Relaxed crystal structures

Ni2TiIn (Fm-3m), relaxed in PBEsol:
{"group": "Fm-3m", "cell": {"a": 6.036}, "sites": [["Ni", "8c", 0.25, 0.25, 0.25], ["Ti", "4a", 0, 0, 0], ["In", "4b", 0.5, 0.5, 0.5]]}

TbNi2In (Pmma), relaxed in r2SCAN:
{"group": "Pmma", "cell": {"a": 5.068, "b": 3.983, "c": 6.986}, "sites": [["Tb", "2e", 0.25, 0, 0.2666], ["Ni", "2b", 0, 0.5, 0], ["Ni", "2e", 0.25, 0, 0.8888], ["In", "2f", 0.25, 0.5, 0.6483]]}
